Relaxed surfaces of TaSn2 (Fddd)

Miller indices refer to the conventional cell with roughly a = 5.6 Å, b = 9.8 Å, c = 19.2 Å. A slab's termination, or an adsorbate's site, needn't be the most stable one. Unless it was free, the lattice is the bulk crystal's, which may come from another functional.

A (011) slab with O added as an adsorbate (1 O, 16 Sn and 8 Ta atoms), relaxed in RPBE with the first 12 atoms held:
25
Lattice="5.748 0 0 0 10.9574 0 0 0 22.3099" pbc="T T F"
Sn 5.034 0.646 6.25
Sn 3.588 6.125 6.25
Ta 2.197 0.305 6.742
Ta 0.677 5.784 6.742
Sn 2.044 3.179 6.811
Sn 0.83 8.657 6.811
Sn 4.967 3.941 8.291
Sn 3.655 9.42 8.291
Ta 3.537 1.489 8.799
Ta 5.085 6.968 8.799
Sn 0.686 0.795 9.202
Sn 2.188 6.274 9.202
Sn 2.103 3.463 10.46
Sn 0.68 8.892 10.607
Ta 3.539 8.193 11.02
Ta 5.02 2.709 11.065
Sn 3.621 0.224 11.455
Sn 4.983 5.735 11.46
Sn 0.806 0.958 12.786
Sn 2.118 6.508 13.033
Ta 2.183 9.361 13.074
Sn 3.397 3.241 13.336
Ta 0.618 4.005 13.315
Sn 5.018 9 13.582
O 5.35 4.128 14.78

A (011) slab (16 Sn and 8 Ta atoms), relaxed in RPBE with the first 12 atoms held:
24
Lattice="5.748 0 0 0 10.9574 0 0 0 22.3099" pbc="T T F"
Sn 5.034 0.646 6.25
Sn 3.588 6.125 6.25
Ta 2.197 0.305 6.742
Ta 0.677 5.784 6.742
Sn 2.044 3.179 6.811
Sn 0.83 8.657 6.811
Sn 4.967 3.941 8.291
Sn 3.655 9.42 8.291
Ta 3.537 1.489 8.799
Ta 5.085 6.968 8.799
Sn 0.686 0.795 9.202
Sn 2.188 6.274 9.202
Sn 2.192 3.42 10.612
Sn 0.686 8.896 10.613
Ta 5.09 2.73 11.011
Ta 3.537 8.209 11.009
Sn 3.657 0.276 11.52
Sn 4.974 5.757 11.52
Sn 0.837 1.044 13.015
Sn 2.047 6.522 13.012
Ta 0.681 3.912 13.069
Ta 2.204 9.388 13.07
Sn 3.593 3.571 13.568
Sn 5.039 9.051 13.568
